Relaxed structures from a DFT study of the Al adatom on Al/Cu-terminated C2/m CuAl(20-1)

They can include metastable forms and reference structures, such as a clean host or a free molecule. Learned potentials proposed many of the starting structures, and made any amorphous part.

The clean face (8 Al and 7 Cu atoms), relaxed in r2SCAN with the first 7 atoms held:
15
Lattice="4.0656 0 0 2.0328 5.9908 0 0 0 23" pbc="T T F"
Cu 2.033 4.075 6.5
Al 4.066 2.591 6.697
Al 4.066 5.602 7.206
Cu 2.033 2.066 8.049
Al 2.033 4.522 8.891
Al 4.066 1.542 9.4
Cu 2.033 0.058 9.597
Cu 2.033 2.535 10.542
Al 4.066 4.023 10.966
Cu 2.033 5.572 11.134
Al 2.033 0.619 12.212
Cu 4.066 2.013 12.397
Al 2.033 3.328 12.943
Cu 4.066 4.506 13.519
Al 2.033 5.881 13.806

A slab (40 Al and 35 Cu atoms), relaxed in r2SCAN with the first 35 atoms held:
75
Lattice="10.164 -5.9908 0 10.164 5.9908 0 0 0 23" pbc="T T F"
Cu 4.066 -1.916 6.5
Cu 8.131 -1.916 6.5
Cu 12.197 -1.916 6.5
Cu 16.262 -1.916 6.5
Cu 10.164 4.075 6.5
Al 6.098 -3.4 6.697
Al 10.164 -3.4 6.697
Al 14.23 -3.4 6.697
Al 8.131 2.591 6.697
Al 12.197 2.591 6.697
Al 2.033 -0.389 7.206
Al 6.098 -0.389 7.206
Al 10.164 -0.389 7.206
Al 14.23 -0.389 7.206
Al 18.295 -0.389 7.206
Cu 8.131 -3.924 8.049
Cu 12.197 -3.924 8.049
Cu 6.098 2.066 8.049
Cu 10.164 2.066 8.049
Cu 14.23 2.066 8.049
Al 4.066 -1.469 8.891
Al 8.131 -1.469 8.891
Al 12.197 -1.469 8.891
Al 16.262 -1.469 8.891
Al 10.164 4.522 8.891
Al 10.164 -4.449 9.4
Al 4.066 1.542 9.4
Al 8.131 1.542 9.4
Al 12.197 1.542 9.4
Al 16.262 1.542 9.4
Cu 2.033 0.058 9.597
Cu 6.098 0.058 9.597
Cu 10.164 0.058 9.597
Cu 14.23 0.058 9.597
Cu 18.295 0.058 9.597
Cu 8.131 -3.46 10.547
Cu 12.197 -3.46 10.547
Cu 6.098 2.531 10.547
Cu 10.164 2.531 10.547
Cu 14.23 2.531 10.547
Al 6.098 -1.965 10.966
Al 10.164 -1.965 10.966
Al 14.23 -1.965 10.966
Al 8.131 4.026 10.966
Al 12.197 4.026 10.966
Cu 4.066 -0.411 11.133
Cu 8.131 -0.411 11.133
Cu 12.197 -0.411 11.133
Cu 16.262 -0.411 11.133
Cu 10.164 5.58 11.133
Al 2.033 0.619 12.22
Al 6.098 0.619 12.22
Al 10.164 0.619 12.22
Al 14.23 0.619 12.22
Al 18.295 0.619 12.22
Cu 10.164 -3.974 12.403
Cu 4.066 2.017 12.403
Cu 8.131 2.017 12.403
Cu 12.197 2.017 12.403
Cu 16.262 2.017 12.403
Al 8.131 -2.656 12.95
Al 12.197 -2.656 12.95
Al 6.098 3.335 12.95
Al 10.164 3.335 12.95
Al 14.23 3.335 12.95
Cu 6.098 -1.481 13.526
Cu 10.164 -1.481 13.526
Cu 14.23 -1.481 13.526
Cu 8.131 4.51 13.526
Cu 12.197 4.51 13.526
Al 4.066 -0.107 13.816
Al 8.131 -0.107 13.816
Al 12.197 -0.107 13.816
Al 16.262 -0.107 13.816
Al 10.164 5.884 13.816

A slab (41 Al and 35 Cu atoms), relaxed in r2SCAN with the first 35 atoms held:
76
Lattice="10.164 -5.9908 0 10.164 5.9908 0 0 0 23" pbc="T T F"
Cu 4.066 -1.916 6.5
Cu 8.131 -1.916 6.5
Cu 12.197 -1.916 6.5
Cu 16.262 -1.916 6.5
Cu 10.164 4.075 6.5
Al 6.098 -3.4 6.697
Al 10.164 -3.4 6.697
Al 14.23 -3.4 6.697
Al 8.131 2.591 6.697
Al 12.197 2.591 6.697
Al 2.033 -0.389 7.206
Al 6.098 -0.389 7.206
Al 10.164 -0.389 7.206
Al 14.23 -0.389 7.206
Al 18.295 -0.389 7.206
Cu 8.131 -3.924 8.049
Cu 12.197 -3.924 8.049
Cu 6.098 2.066 8.049
Cu 10.164 2.066 8.049
Cu 14.23 2.066 8.049
Al 4.066 -1.469 8.891
Al 8.131 -1.469 8.891
Al 12.197 -1.469 8.891
Al 16.262 -1.469 8.891
Al 10.164 4.522 8.891
Al 10.164 -4.449 9.4
Al 4.066 1.542 9.4
Al 8.131 1.542 9.4
Al 12.197 1.542 9.4
Al 16.262 1.542 9.4
Cu 2.033 0.058 9.597
Cu 6.098 0.058 9.597
Cu 10.164 0.058 9.597
Cu 14.23 0.058 9.597
Cu 18.295 0.058 9.597
Cu 8.128 -3.455 10.524
Cu 6.101 2.536 10.524
Cu 12.197 -3.436 10.567
Cu 10.162 2.534 10.555
Cu 14.232 2.534 10.555
Al 6.11 -1.984 10.94
Al 8.119 4.006 10.94
Al 12.197 4.004 10.949
Al 10.184 -1.966 10.978
Al 14.209 -1.966 10.978
Cu 4.079 -0.447 11.15
Cu 8.137 -0.425 11.139
Cu 12.197 -0.389 11.118
Cu 16.256 -0.425 11.139
Cu 10.151 5.544 11.15
Al 2.033 0.579 12.123
Al 6.101 0.612 12.213
Al 10.164 0.622 12.227
Al 14.229 0.622 12.227
Al 18.293 0.612 12.214
Cu 10.165 -4.002 12.343
Cu 4.065 1.989 12.343
Cu 8.131 2.009 12.396
Cu 12.197 2.008 12.414
Cu 16.262 2.009 12.396
Al 8.141 -2.673 12.93
Al 6.088 3.317 12.93
Al 10.164 3.326 12.962
Al 14.23 3.326 12.962
Al 12.197 -2.79 13.164
Cu 6.113 -1.505 13.504
Cu 10.162 -1.485 13.5
Cu 14.231 -1.485 13.5
Cu 8.116 4.486 13.504
Cu 12.197 4.527 13.509
Al 8.128 -0.12 13.817
Al 12.197 -0.144 13.797
Al 16.265 -0.121 13.817
Al 4.12 -0.119 13.9
Al 10.11 5.872 13.9
Al 2.033 1.044 14.912

A slab (41 Al and 35 Cu atoms), relaxed in r2SCAN with the first 35 atoms held:
76
Lattice="10.164 -5.9908 0 10.164 5.9908 0 0 0 23" pbc="T T F"
Cu 4.066 -1.916 6.5
Cu 8.131 -1.916 6.5
Cu 12.197 -1.916 6.5
Cu 16.262 -1.916 6.5
Cu 10.164 4.075 6.5
Al 6.098 -3.4 6.697
Al 10.164 -3.4 6.697
Al 14.23 -3.4 6.697
Al 8.131 2.591 6.697
Al 12.197 2.591 6.697
Al 2.033 -0.389 7.206
Al 6.098 -0.389 7.206
Al 10.164 -0.389 7.206
Al 14.23 -0.389 7.206
Al 18.295 -0.389 7.206
Cu 8.131 -3.924 8.049
Cu 12.197 -3.924 8.049
Cu 6.098 2.066 8.049
Cu 10.164 2.066 8.049
Cu 14.23 2.066 8.049
Al 4.066 -1.469 8.891
Al 8.131 -1.469 8.891
Al 12.197 -1.469 8.891
Al 16.262 -1.469 8.891
Al 10.164 4.522 8.891
Al 10.164 -4.449 9.4
Al 4.066 1.542 9.4
Al 8.131 1.542 9.4
Al 12.197 1.542 9.4
Al 16.262 1.542 9.4
Cu 2.033 0.058 9.597
Cu 6.098 0.058 9.597
Cu 10.164 0.058 9.597
Cu 14.23 0.058 9.597
Cu 18.295 0.058 9.597
Cu 8.136 -3.467 10.528
Cu 12.182 -3.447 10.536
Cu 6.114 2.544 10.536
Cu 10.159 2.524 10.528
Cu 14.23 2.543 10.582
Al 6.12 -1.993 10.948
Al 10.157 -1.974 10.947
Al 8.138 4.017 10.947
Al 12.175 3.998 10.948
Al 14.229 -1.914 10.996
Cu 8.124 -0.414 11.133
Cu 10.171 5.577 11.133
Cu 4.066 -0.501 11.166
Cu 12.193 -0.41 11.151
Cu 16.267 -0.41 11.151
Cu 4.066 1.915 12.03
Al 10.153 0.623 12.204
Al 18.306 0.623 12.204
Al 2.039 0.599 12.251
Al 6.092 0.6 12.251
Al 14.229 0.581 12.281
Cu 10.186 -3.979 12.394
Cu 8.11 2.012 12.394
Cu 12.198 1.999 12.408
Cu 16.261 1.999 12.408
Al 8.146 -2.68 12.94
Al 10.149 3.311 12.941
Al 12.242 -2.651 12.954
Al 6.053 3.34 12.953
Al 14.23 3.289 13.004
Cu 6.111 -1.517 13.496
Cu 10.176 -1.488 13.494
Cu 8.119 4.503 13.495
Cu 12.184 4.474 13.497
Cu 14.23 -1.453 13.786
Al 8.134 -0.128 13.814
Al 10.161 5.863 13.813
Al 12.156 -0.081 13.864
Al 16.303 -0.08 13.864
Al 4.066 -0.188 13.966
Al 4.067 2.27 14.628

A slab (41 Al and 35 Cu atoms), relaxed in r2SCAN with the first 35 atoms held:
76
Lattice="10.164 -5.9908 0 10.164 5.9908 0 0 0 23" pbc="T T F"
Cu 4.066 -1.916 6.5
Cu 8.131 -1.916 6.5
Cu 12.197 -1.916 6.5
Cu 16.262 -1.916 6.5
Cu 10.164 4.075 6.5
Al 6.098 -3.4 6.697
Al 10.164 -3.4 6.697
Al 14.23 -3.4 6.697
Al 8.131 2.591 6.697
Al 12.197 2.591 6.697
Al 2.033 -0.389 7.206
Al 6.098 -0.389 7.206
Al 10.164 -0.389 7.206
Al 14.23 -0.389 7.206
Al 18.295 -0.389 7.206
Cu 8.131 -3.924 8.049
Cu 12.197 -3.924 8.049
Cu 6.098 2.066 8.049
Cu 10.164 2.066 8.049
Cu 14.23 2.066 8.049
Al 4.066 -1.469 8.891
Al 8.131 -1.469 8.891
Al 12.197 -1.469 8.891
Al 16.262 -1.469 8.891
Al 10.164 4.522 8.891
Al 10.164 -4.449 9.4
Al 4.066 1.542 9.4
Al 8.131 1.542 9.4
Al 12.197 1.542 9.4
Al 16.262 1.542 9.4
Cu 2.033 0.058 9.597
Cu 6.098 0.058 9.597
Cu 10.164 0.058 9.597
Cu 14.23 0.058 9.597
Cu 18.295 0.058 9.597
Cu 8.131 -3.466 10.549
Cu 12.197 -3.465 10.548
Cu 6.099 2.529 10.551
Cu 10.164 2.542 10.555
Cu 14.229 2.529 10.551
Al 6.103 -1.976 10.962
Al 10.164 -1.967 10.971
Al 14.226 -1.976 10.962
Al 8.117 4.035 10.989
Al 12.211 4.035 10.989
Cu 4.078 -0.409 11.13
Cu 8.132 -0.421 11.131
Cu 12.196 -0.422 11.132
Cu 16.251 -0.409 11.131
Cu 10.164 5.569 11.151
Al 2.039 0.582 12.222
Al 6.099 0.615 12.231
Al 10.164 0.613 12.228
Al 14.229 0.615 12.231
Al 18.289 0.582 12.223
Cu 10.164 -3.994 12.373
Cu 4.069 2.009 12.417
Cu 8.134 1.997 12.374
Cu 12.194 1.998 12.376
Cu 16.259 2.009 12.417
Al 10.164 3.376 12.883
Al 8.134 -2.683 12.959
Al 12.194 -2.683 12.959
Al 6.132 3.345 12.951
Al 14.197 3.345 12.95
Cu 6.091 -1.498 13.511
Cu 10.164 -1.493 13.531
Cu 14.237 -1.498 13.51
Cu 8.177 4.483 13.744
Cu 12.152 4.482 13.743
Al 4.055 -0.12 13.825
Al 8.129 -0.129 13.815
Al 12.2 -0.129 13.815
Al 16.273 -0.12 13.825
Al 10.165 -5.976 13.904
Al 10.166 3.912 15.526

A slab (41 Al and 35 Cu atoms), relaxed in r2SCAN with the first 35 atoms held:
76
Lattice="10.164 -5.9908 0 10.164 5.9908 0 0 0 23" pbc="T T F"
Cu 4.066 -1.916 6.5
Cu 8.131 -1.916 6.5
Cu 12.197 -1.916 6.5
Cu 16.262 -1.916 6.5
Cu 10.164 4.075 6.5
Al 6.098 -3.4 6.697
Al 10.164 -3.4 6.697
Al 14.23 -3.4 6.697
Al 8.131 2.591 6.697
Al 12.197 2.591 6.697
Al 2.033 -0.389 7.206
Al 6.098 -0.389 7.206
Al 10.164 -0.389 7.206
Al 14.23 -0.389 7.206
Al 18.295 -0.389 7.206
Cu 8.131 -3.924 8.049
Cu 12.197 -3.924 8.049
Cu 6.098 2.066 8.049
Cu 10.164 2.066 8.049
Cu 14.23 2.066 8.049
Al 4.066 -1.469 8.891
Al 8.131 -1.469 8.891
Al 12.197 -1.469 8.891
Al 16.262 -1.469 8.891
Al 10.164 4.522 8.891
Al 10.164 -4.449 9.4
Al 4.066 1.542 9.4
Al 8.131 1.542 9.4
Al 12.197 1.542 9.4
Al 16.262 1.542 9.4
Cu 2.033 0.058 9.597
Cu 6.098 0.058 9.597
Cu 10.164 0.058 9.597
Cu 14.23 0.058 9.597
Cu 18.295 0.058 9.597
Cu 10.164 2.525 10.549
Cu 14.229 2.525 10.549
Cu 8.132 -3.462 10.552
Cu 12.197 -3.449 10.555
Cu 6.098 2.529 10.552
Al 6.094 -1.975 10.963
Al 10.15 -1.955 10.99
Al 14.244 -1.955 10.99
Al 8.136 4.016 10.963
Al 12.197 4.024 10.971
Cu 4.065 -0.42 11.131
Cu 8.119 -0.408 11.131
Cu 16.274 -0.408 11.131
Cu 10.165 5.571 11.131
Cu 12.197 -0.421 11.151
Al 2.033 0.614 12.23
Al 6.098 0.616 12.231
Al 10.158 0.582 12.224
Al 14.236 0.582 12.224
Al 18.296 0.616 12.231
Cu 10.167 -3.992 12.379
Cu 4.063 1.999 12.378
Cu 8.128 2.01 12.418
Cu 12.197 1.998 12.375
Cu 16.266 2.01 12.419
Al 12.197 -2.612 12.881
Al 8.165 -2.644 12.951
Al 6.065 3.347 12.951
Al 10.166 3.309 12.959
Al 14.227 3.309 12.959
Cu 6.106 -1.497 13.511
Cu 8.124 4.494 13.511
Cu 12.197 4.497 13.533
Cu 10.21 -1.507 13.749
Cu 14.184 -1.507 13.749
Al 4.069 -0.128 13.815
Al 8.142 -0.119 13.826
Al 16.252 -0.12 13.826
Al 10.161 5.862 13.815
Al 12.197 0.017 13.906
Al 12.194 -2.08 15.523
